Relaxed structures: Pm-3m TbHg(100) on I4/mmm Ba2ZrS4(001)

9 cells of TbHg(100) on 5 of Ba2ZrS4(001), with [001] along [2-10]; the film is strained by +0.0% and +0.0% in the plane and +0.0% along its normal. The learned potential PET-MAD placed the film on the substrate, for up to three pairs of terminations. DFT then relaxed up to 6 Å on each side of the interface, with the rest of the substrate held and the rest of the film rigid, and the same atoms of each slab alone.

The interface (30 Ba, 36 Hg, 60 S, 36 Tb and 15 Zr atoms), relaxed in r2SCAN+rVV10:
177
Lattice="4.9585 9.917 0 -9.917 4.9585 0 0 0 50.4" pbc="T T F"
S -4.964 4.953 7.066
S -0.006 4.953 7.066
S -4.964 9.911 7.066
S -0.006 9.911 7.066
S 4.952 9.911 7.066
Ba -2.472 2.478 7.5
Ba -7.431 7.436 7.5
Ba -2.472 7.436 7.5
Ba 2.486 7.436 7.5
Ba -2.472 12.395 7.5
S -4.952 2.477 9.64
S 0.006 2.477 9.64
Zr -9.914 4.956 9.604
S -7.437 4.956 9.639
Zr -4.955 4.956 9.604
S -2.478 4.956 9.639
Zr 0.003 4.956 9.604
S -4.952 7.435 9.64
S 0.006 7.435 9.64
S -7.437 9.915 9.639
Zr -4.955 9.915 9.604
S -2.478 9.915 9.639
Zr 0.003 9.915 9.604
S 2.48 9.915 9.639
S -4.952 12.393 9.64
Ba -2.479 2.479 11.875
Ba -7.438 7.438 11.875
Ba -2.479 7.438 11.875
Ba 2.479 7.438 11.875
Ba -2.479 12.396 11.875
S 0 0 12.218
S -4.958 4.958 12.218
S 0 4.958 12.218
S -4.958 9.917 12.218
S 0 9.917 12.218
S -2.479 2.479 14.942
S -7.438 7.438 14.942
S -2.479 7.438 14.942
S 2.479 7.438 14.942
S -2.479 12.396 14.942
Ba 0 0 15.285
Ba -4.958 4.958 15.285
Ba 0 4.958 15.285
Ba -4.958 9.917 15.285
Ba 0 9.917 15.285
S -4.958 2.479 17.521
Zr -2.479 2.479 17.521
S 0 2.479 17.521
S -7.438 4.958 17.521
S -2.479 4.958 17.521
S 2.479 4.958 17.521
Zr -7.438 7.438 17.521
S -4.959 7.438 17.521
Zr -2.479 7.438 17.521
S 0 7.438 17.521
Zr 2.479 7.438 17.521
S -2.479 9.917 17.521
S 2.479 9.917 17.521
S -4.958 12.396 17.521
Zr -2.479 12.396 17.521
Ba 0 0 19.757
Ba -4.958 4.958 19.757
Ba 0 4.958 19.757
Ba -4.958 9.917 19.757
Ba 0 9.917 19.757
S -2.479 2.479 20.1
S -7.438 7.438 20.1
S -2.479 7.438 20.1
S 2.479 7.438 20.1
S -2.479 12.396 20.1
S 0 0 22.823
S -4.958 4.958 22.823
S 0 4.958 22.823
S -4.958 9.917 22.823
S 0 9.917 22.823
Ba -2.479 2.479 23.166
Ba -7.438 7.438 23.166
Ba -2.479 7.438 23.166
Ba 2.479 7.438 23.166
Ba -2.479 12.396 23.166
Zr 0.005 4.967 25.188
Zr -4.935 4.938 25.312
Zr -9.902 4.965 25.343
Zr -4.983 9.934 25.32
Zr -0.024 9.911 25.325
S 2.464 9.937 25.317
S -4.961 7.429 25.444
S -4.968 12.405 25.389
S 0.052 2.521 25.55
S -2.439 4.908 25.494
S -7.398 4.96 25.549
S 2.443 5.003 25.527
S -0.032 7.413 25.499
S -2.513 9.921 25.506
S -0.042 12.381 25.591
Ba -2.439 2.315 27.383
Ba -2.547 7.426 27.393
Ba -7.341 7.496 27.433
Ba 2.474 7.63 27.384
Ba -2.633 12.374 27.486
S 4.827 9.902 27.999
S 0.051 9.665 28.231
S -5.207 9.993 28.231
S -4.442 5.004 28.343
S 0.151 5.152 29.11
Tb -2.428 4.517 30.451
Tb 2.748 5.793 30.501
Tb -5.578 5.893 30.628
Tb -0.459 7.561 30.578
Tb -4.029 9.446 30.612
Tb 4.48 9.468 30.561
Tb 0.738 10.804 30.586
Tb 0.803 2.941 30.814
Tb -2.321 12.648 31.267
Hg -1.745 1.92 32.092
Hg 2.022 8.409 32.072
Hg -3.068 6.969 32.165
Hg -4.607 3.513 32.35
Hg -6.436 8.372 32.293
Hg -1.532 9.937 32.347
Hg -4.993 11.842 32.305
Hg -8.106 5.418 32.359
Hg 0.157 5.249 32.681
Tb -2.304 4.37 34.213
Tb -5.56 6.013 34.223
Tb 2.646 6.045 34.23
Tb -4.019 9.324 34.225
Tb 4.263 9.39 34.194
Tb 1.001 10.939 34.207
Tb 0.98 2.703 34.302
Tb -0.665 7.714 34.264
Tb -2.336 12.636 34.326
Hg -1.494 1.896 36.039
Hg -4.8 3.549 36.039
Hg -8.105 5.202 36.039
Hg 0.159 5.202 36.039
Hg -3.147 6.855 36.039
Hg -6.452 8.507 36.039
Hg 1.812 8.507 36.039
Hg -1.494 10.16 36.039
Hg -4.8 11.813 36.039
Tb 0.985 2.722 37.887
Tb -2.32 4.375 37.887
Tb -5.626 6.028 37.887
Tb 2.638 6.028 37.887
Tb -0.668 7.681 37.887
Tb -3.973 9.334 37.887
Tb 4.291 9.334 37.887
Tb 0.985 10.987 37.887
Tb -2.32 12.639 37.887
Hg -1.493 1.902 39.729
Hg -4.799 3.555 39.729
Hg -8.105 5.208 39.729
Hg 0.159 5.208 39.729
Hg -3.146 6.861 39.729
Hg -6.452 8.514 39.729
Hg 1.812 8.514 39.729
Hg -1.493 10.166 39.729
Hg -4.799 11.819 39.729
Tb 0.985 2.718 41.609
Tb -2.32 4.371 41.609
Tb -5.626 6.024 41.609
Tb 2.638 6.024 41.609
Tb -0.667 7.676 41.609
Tb -3.973 9.329 41.609
Tb 4.291 9.329 41.609
Tb 0.986 10.982 41.609
Tb -2.32 12.635 41.609
Hg -1.495 1.889 43.259
Hg -4.801 3.542 43.259
Hg -8.107 5.195 43.259
Hg 0.158 5.195 43.259
Hg -3.148 6.848 43.259
Hg -6.454 8.501 43.259
Hg 1.81 8.501 43.259
Hg -1.495 10.153 43.259
Hg -4.801 11.806 43.259

The strained slab of Pm-3m TbHg(100) alone (36 Hg and 36 Tb atoms), relaxed in r2SCAN+rVV10:
72
Lattice="4.9585 9.917 0 -9.917 4.9585 0 0 0 25.92" pbc="T T F"
Tb 0.975 2.715 6.764
Tb -2.331 4.367 6.763
Tb -5.637 6.02 6.764
Tb 2.626 6.02 6.764
Tb -0.678 7.673 6.764
Tb -3.985 9.326 6.763
Tb 4.28 9.326 6.763
Tb 0.974 10.979 6.764
Tb -2.33 12.632 6.764
Hg -1.505 1.889 8.312
Hg -4.81 3.542 8.313
Hg -8.117 5.194 8.313
Hg 0.147 5.193 8.314
Hg -3.158 6.846 8.312
Hg -6.463 8.5 8.314
Hg 1.801 8.5 8.311
Hg -1.506 10.152 8.311
Hg -4.81 11.805 8.309
Tb 0.973 2.714 10.293
Tb -2.333 4.367 10.293
Tb -5.638 6.02 10.293
Tb 2.627 6.02 10.293
Tb -0.679 7.672 10.293
Tb -3.984 9.325 10.293
Tb 4.279 9.325 10.293
Tb 0.973 10.978 10.293
Tb -2.333 12.631 10.293
Hg -1.507 1.887 12.075
Hg -4.812 3.54 12.075
Hg -8.118 5.193 12.075
Hg 0.146 5.193 12.075
Hg -3.159 6.846 12.075
Hg -6.465 8.499 12.075
Hg 1.799 8.499 12.075
Hg -1.507 10.152 12.075
Hg -4.812 11.804 12.075
Tb 0.973 2.714 13.922
Tb -2.333 4.367 13.922
Tb -5.639 6.019 13.922
Tb 2.626 6.019 13.922
Tb -0.68 7.672 13.922
Tb -3.986 9.325 13.922
Tb 4.278 9.325 13.922
Tb 0.973 10.978 13.922
Tb -2.333 12.631 13.922
Hg -1.506 1.893 15.765
Hg -4.812 3.546 15.765
Hg -8.117 5.199 15.765
Hg 0.147 5.199 15.765
Hg -3.159 6.852 15.765
Hg -6.465 8.505 15.765
Hg 1.8 8.505 15.765
Hg -1.506 10.158 15.765
Hg -4.812 11.81 15.765
Tb 0.973 2.709 17.645
Tb -2.333 4.362 17.645
Tb -5.638 6.015 17.645
Tb 2.626 6.015 17.645
Tb -0.68 7.668 17.645
Tb -3.986 9.321 17.645
Tb 4.278 9.321 17.645
Tb 0.973 10.973 17.645
Tb -2.333 12.626 17.645
Hg -1.508 1.881 19.294
Hg -4.814 3.533 19.294
Hg -8.119 5.186 19.294
Hg 0.145 5.186 19.294
Hg -3.161 6.839 19.294
Hg -6.466 8.492 19.294
Hg 1.798 8.492 19.294
Hg -1.508 10.145 19.294
Hg -4.814 11.797 19.294

The interface (30 Ba, 36 Hg, 60 S, 36 Tb and 15 Zr atoms), relaxed in r2SCAN+rVV10:
177
Lattice="4.9585 9.917 0 -9.917 4.9585 0 0 0 50.4" pbc="T T F"
S -4.964 4.953 7.104
S -0.006 4.953 7.104
S -4.964 9.911 7.104
S -0.006 9.911 7.104
S 4.952 9.911 7.104
Ba -2.472 2.478 7.539
Ba -7.431 7.436 7.539
Ba -2.472 7.436 7.539
Ba 2.486 7.436 7.539
Ba -2.472 12.395 7.539
Zr -9.914 4.956 9.642
Zr -4.955 4.956 9.642
Zr 0.003 4.956 9.642
Zr -4.955 9.915 9.642
Zr 0.003 9.915 9.642
S -4.952 2.477 9.678
S 0.006 2.477 9.678
S -7.437 4.956 9.677
S -2.478 4.956 9.677
S -4.952 7.435 9.678
S 0.006 7.435 9.678
S -7.437 9.915 9.677
S -2.478 9.915 9.677
S 2.48 9.915 9.677
S -4.952 12.393 9.678
Ba -2.479 2.479 11.914
Ba -7.438 7.438 11.914
Ba -2.479 7.438 11.914
Ba 2.479 7.438 11.914
Ba -2.479 12.396 11.914
S 0 0 12.257
S -4.958 4.958 12.257
S 0 4.958 12.257
S -4.958 9.917 12.257
S 0 9.917 12.257
S -2.479 2.479 14.98
S -7.438 7.438 14.98
S -2.479 7.438 14.98
S 2.479 7.438 14.98
S -2.479 12.396 14.98
Ba 0 0 15.323
Ba -4.958 4.958 15.323
Ba 0 4.958 15.323
Ba -4.958 9.917 15.323
Ba 0 9.917 15.323
S -4.958 2.479 17.559
Zr -2.479 2.479 17.559
S 0 2.479 17.559
S -7.438 4.958 17.559
S -2.479 4.958 17.559
S 2.479 4.958 17.559
Zr -7.438 7.438 17.559
S -4.959 7.438 17.559
Zr -2.479 7.438 17.559
S 0 7.438 17.559
Zr 2.479 7.438 17.559
S -2.479 9.917 17.559
S 2.479 9.917 17.559
S -4.958 12.396 17.559
Zr -2.479 12.396 17.559
Ba 0 0 19.796
Ba -4.958 4.958 19.796
Ba 0 4.958 19.796
Ba -4.958 9.917 19.796
Ba 0 9.917 19.796
S -2.479 2.479 20.138
S -7.438 7.438 20.138
S -2.479 7.438 20.138
S 2.479 7.438 20.138
S -2.479 12.396 20.138
S 0 0 22.862
S -4.958 4.958 22.862
S 0 4.958 22.862
S -4.958 9.917 22.862
S 0 9.917 22.862
Ba -2.479 2.479 23.205
Ba -7.438 7.438 23.205
Ba -2.479 7.438 23.205
Ba 2.479 7.438 23.205
Ba -2.479 12.396 23.205
Zr -0.001 0 25.445
S -4.952 2.48 25.448
S 0.008 2.477 25.448
S -2.471 4.972 25.377
Zr 0.002 4.962 25.411
S 2.478 4.966 25.444
S -4.992 7.435 25.417
Zr -4.963 9.913 25.39
S -2.484 9.906 25.385
Zr -0.002 9.923 25.447
S -7.437 4.929 25.538
Zr -4.952 4.956 25.455
S 0.022 7.444 25.483
S 2.479 9.939 25.521
S -4.961 12.395 25.455
Ba -2.521 7.443 27.545
Ba -2.465 2.603 27.633
Ba -7.469 7.439 27.609
Ba 2.527 7.445 27.623
Ba -2.47 12.267 27.619
S -4.791 4.974 28.033
S -0.044 4.963 28.007
S -4.935 9.831 27.979
S -0.133 9.98 28.059
S -4.962 14.862 28.09
Hg 0.218 3.84 30.443
Hg -3.239 5.521 30.478
Hg -1.37 8.969 30.514
Hg 3.441 10.457 30.468
Hg -4.852 10.74 30.459
Hg 0.127 12.197 30.525
Hg -8.115 4.062 30.596
Hg -6.42 7.191 30.814
Hg 1.78 7.277 30.86
Tb -0.801 6.394 32.165
Tb -3.85 8.121 32.182
Tb -2.286 3.042 32.263
Tb -5.641 4.681 32.285
Tb -8.966 6.519 32.31
Tb -7.274 9.716 32.298
Tb 1.05 9.799 32.301
Tb -2.399 11.442 32.275
Tb -5.611 12.997 32.343
Hg -6.416 7.237 34.149
Hg 1.758 7.249 34.143
Hg 0.155 3.99 34.232
Hg -3.165 5.62 34.182
Hg -1.47 8.892 34.189
Hg 3.471 10.553 34.231
Hg 0.155 12.209 34.188
Hg -3.141 13.892 34.2
Hg -4.803 10.532 34.253
Tb -2.321 3.125 35.964
Tb -5.627 4.777 35.964
Tb -8.932 6.43 35.964
Tb -0.668 6.43 35.964
Tb -3.974 8.083 35.964
Tb -7.28 9.736 35.964
Tb 0.984 9.736 35.964
Tb -2.321 11.389 35.964
Tb -5.627 13.042 35.964
Hg 0.158 3.951 37.812
Hg -3.148 5.604 37.812
Hg -6.453 7.257 37.812
Hg 1.811 7.257 37.812
Hg -1.495 8.91 37.812
Hg -4.801 10.562 37.812
Hg 3.464 10.562 37.812
Hg 0.158 12.215 37.812
Hg -3.148 13.868 37.812
Tb -2.321 3.121 39.617
Tb -5.626 4.773 39.617
Tb -8.932 6.426 39.617
Tb -0.668 6.426 39.617
Tb -3.974 8.079 39.617
Tb -7.279 9.732 39.617
Tb 0.985 9.732 39.617
Tb -2.321 11.385 39.617
Tb -5.626 13.037 39.617
Hg 0.157 3.953 41.591
Hg -3.148 5.605 41.591
Hg -6.454 7.258 41.591
Hg 1.81 7.258 41.591
Hg -1.496 8.911 41.591
Hg -4.801 10.564 41.591
Hg 3.463 10.564 41.591
Hg 0.157 12.217 41.591
Hg -3.148 13.869 41.591
Tb -2.321 3.119 43.252
Tb -5.626 4.772 43.252
Tb -8.932 6.425 43.252
Tb -0.668 6.425 43.252
Tb -3.973 8.078 43.252
Tb -7.279 9.73 43.252
Tb 0.985 9.73 43.252
Tb -2.321 11.383 43.252
Tb -5.626 13.036 43.252

The strained slab of Pm-3m TbHg(100) alone (36 Hg and 36 Tb atoms), relaxed in r2SCAN+rVV10:
72
Lattice="4.9585 9.917 0 -9.917 4.9585 0 0 0 25.92" pbc="T T F"
Hg 0.163 3.951 6.606
Hg -3.148 5.609 6.609
Hg -6.448 7.259 6.608
Hg 1.814 7.253 6.607
Hg -1.499 8.907 6.607
Hg -4.8 10.557 6.609
Hg 3.467 10.558 6.606
Hg 0.156 12.216 6.604
Hg -3.148 13.864 6.606
Tb -2.32 3.123 8.293
Tb -5.626 4.777 8.299
Tb -8.93 6.429 8.297
Tb -0.665 6.428 8.298
Tb -3.972 8.083 8.307
Tb -7.279 9.735 8.302
Tb 0.984 9.736 8.295
Tb -2.32 11.389 8.3
Tb -5.625 13.04 8.299
Hg 0.157 3.951 10.185
Hg -3.146 5.603 10.186
Hg -6.454 7.259 10.188
Hg 1.811 7.261 10.186
Hg -1.492 8.909 10.185
Hg -4.799 10.568 10.187
Hg 3.463 10.566 10.184
Hg 0.159 12.216 10.184
Hg -3.148 13.871 10.185
Tb -2.32 3.125 12.001
Tb -5.626 4.778 12.001
Tb -8.932 6.431 12.001
Tb -0.668 6.431 12.001
Tb -3.973 8.084 12.001
Tb -7.279 9.736 12.001
Tb 0.985 9.736 12.001
Tb -2.32 11.389 12.001
Tb -5.626 13.042 12.001
Hg 0.159 3.951 13.849
Hg -3.147 5.604 13.849
Hg -6.452 7.257 13.849
Hg 1.812 7.257 13.849
Hg -1.494 8.91 13.849
Hg -4.8 10.563 13.849
Hg 3.465 10.563 13.849
Hg 0.159 12.216 13.849
Hg -3.147 13.868 13.849
Tb -2.32 3.121 15.654
Tb -5.626 4.774 15.654
Tb -8.931 6.427 15.654
Tb -0.667 6.427 15.654
Tb -3.973 8.079 15.654
Tb -7.278 9.732 15.654
Tb 0.986 9.732 15.654
Tb -2.32 11.385 15.654
Tb -5.626 13.038 15.654
Hg 0.158 3.953 17.628
Hg -3.147 5.606 17.628
Hg -6.453 7.259 17.628
Hg 1.811 7.259 17.628
Hg -1.495 8.911 17.628
Hg -4.8 10.564 17.628
Hg 3.464 10.564 17.628
Hg 0.158 12.217 17.628
Hg -3.147 13.87 17.628
Tb -2.32 3.119 19.289
Tb -5.625 4.772 19.289
Tb -8.931 6.425 19.289
Tb -0.667 6.425 19.289
Tb -3.973 8.078 19.289
Tb -7.278 9.731 19.289
Tb 0.986 9.731 19.289
Tb -2.32 11.384 19.289
Tb -5.625 13.036 19.289
